Relaxed structures from a DFT study of the aqueous cleavage of the Si-Si bond of Si(OH)-Si at a corner of a ten-atom cage cut from silicon and capped with H, as on a (111) face (a cluster model of silicon) by F⁻; 3 further explicit waters

They can include metastable forms and fragments. Learned potentials proposed many of the starting structures.

The reactants' complex (1 F, 22 H, 4 O and 10 Si atoms, charge -1, singlet), relaxed in B3LYP-D4 in a continuum of water:
37
pbc="F F F"
O -2.507 0.994 0.506
Si -1.147 0.249 -0.101
Si 0.531 0.034 1.538
Si 2.395 -1.096 0.664
Si 1.739 -3.237 -0.037
Si 0.075 -3.055 -1.681
Si 0.939 -1.873 -3.514
Si 1.598 0.272 -2.831
Si 3.249 0.084 -1.175
Si -0.256 1.41 -1.947
Si -1.774 -1.902 -0.806
F -2.122 3.114 1.768
O -3.35 -0.174 2.968
O 0.111 4.323 1.16
O -1.933 1.984 4.105
H -2.366 1.883 0.989
H 0.004 -0.726 2.706
H 0.953 1.376 2.03
H 3.449 -1.216 1.714
H 2.911 -3.973 -0.589
H 1.219 -4.012 1.125
H -0.352 -4.416 -2.118
H 2.107 -2.605 -4.079
H -0.095 -1.768 -4.582
H 2.14 1.027 -3.999
H 4.437 -0.628 -1.725
H 3.69 1.441 -0.746
H -1.299 1.561 -3.001
H 0.164 2.782 -1.539
H -2.836 -1.804 -1.847
H -2.339 -2.664 0.344
H -2.861 0.503 3.486
H -3.179 0.106 2.045
H 0.407 3.929 0.326
H -0.738 3.851 1.373
H -1.961 2.457 3.226
H -0.999 1.77 4.247

The products' complex (1 F, 22 H, 4 O and 10 Si atoms, charge -1, singlet), relaxed in B3LYP-D4 in a continuum of water:
37
pbc="F F F"
O -0.659 -2.251 -1.756
Si -0.687 -0.661 -1.889
Si -2.216 0.238 -0.322
Si -1.331 0.037 1.856
Si 0.725 -1.096 1.88
Si 2.275 0.003 0.502
Si 2.641 2.137 1.406
Si 0.653 3.377 1.581
Si -0.968 2.166 2.774
Si -0.138 4.049 -0.523
Si 1.515 0.19 -1.723
F -1.24 -0.216 -3.386
O 1.604 -3.575 -1.265
O -2.067 -3.522 0.129
O -1.662 -3.845 -3.66
H 1.682 -3.578 -0.3
H -3.49 -0.534 -0.385
H -2.559 1.667 -0.565
H -2.298 -0.692 2.728
H 1.249 -1.112 3.276
H 0.553 -2.513 1.455
H 3.567 -0.745 0.532
H 3.229 2.006 2.77
H 3.619 2.886 0.566
H 0.95 4.628 2.341
H -0.503 2.028 4.184
H -2.244 2.937 2.796
H -1.377 4.858 -0.367
H 0.886 4.884 -1.207
H 1.643 1.609 -2.154
H 2.415 -0.616 -2.598
H 0.762 -3.071 -1.444
H -1.781 -4.702 -3.225
H -0.446 2.886 -1.388
H -1.539 -3.035 -0.564
H -1.476 -3.569 0.893
H -1.291 -3.252 -2.95

An intermediate (1 F, 22 H, 4 O and 10 Si atoms, charge -1, singlet), relaxed in B3LYP-D4 in a continuum of water:
37
pbc="F F F"
O 1.758 1.341 1.722
Si 1.228 0.253 0.502
Si 1.91 -2.005 0.561
Si 0.405 -3.462 -0.51
Si -0.287 -2.565 -2.562
Si -1.487 -0.58 -2.22
Si -3.288 -0.991 -0.778
Si -2.41 -1.68 1.282
Si -1.455 -3.781 0.879
Si -0.738 -0.172 1.977
Si -0.112 1.071 -1.261
F 2.737 0.678 -0.432
O 3.344 3.29 -1.041
O 0.307 3.652 2.012
O 1.025 4.733 -0.402
H 2.636 1.713 1.538
H 3.26 -2.253 -0.029
H 1.998 -2.457 1.984
H 1.081 -4.772 -0.757
H 0.902 -2.296 -3.422
H -1.137 -3.554 -3.287
H -1.999 -0.093 -3.537
H -4.083 0.263 -0.626
H -4.2 -2.023 -1.35
H -3.525 -1.827 2.268
H -1.007 -4.417 2.152
H -2.435 -4.71 0.245
H -1.496 1.088 2.293
H -0.329 -0.679 3.332
H 0.655 1.709 -2.372
H -1.031 2.126 -0.736
H 3.124 2.356 -0.849
H 2.528 3.791 -0.817
H -0.631 3.408 2.046
H 0.788 2.79 1.963
H 0.727 4.39 0.478
H 1.235 5.666 -0.25

An intermediate (1 F, 22 H, 4 O and 10 Si atoms, charge -1, singlet), relaxed in B3LYP-D4 in a continuum of water:
37
pbc="F F F"
O -0.307 -1.209 -2.739
Si 0.181 -1.766 -1.265
Si 2.124 -0.677 -0.479
Si 2.215 -0.421 1.859
Si 0.901 -2.061 2.895
Si -1.357 -1.69 2.388
Si -1.992 0.474 3.046
Si -0.73 2.079 1.896
Si 1.495 1.709 2.539
Si -0.866 1.89 -0.459
Si -1.713 -2.1 0.101
F 0.717 -3.311 -1.539
O 1.337 0.307 -4.132
O -2.707 0.184 -3.109
O 1.035 2.803 -3.075
H 0.323 -0.65 -3.288
H 3.289 -1.518 -0.889
H 2.285 0.64 -1.148
H 3.639 -0.616 2.268
H 1.314 -3.419 2.437
H 1.106 -2.008 4.371
H -2.179 -2.688 3.139
H -3.444 0.632 2.737
H -1.871 0.537 4.535
H -1.11 3.421 2.448
H 2.405 2.719 1.922
H 1.697 1.803 4.016
H -2.371 1.629 -0.537
H -0.475 0.413 -0.386
H -2.084 -3.542 -0.038
H -2.863 -1.309 -0.408
H 1.247 1.232 -3.78
H 1.08 0.362 -5.065
H -1.884 -0.34 -2.985
H -2.776 0.701 -2.289
H 0.464 2.659 -2.268
H 1.876 3.133 -2.719
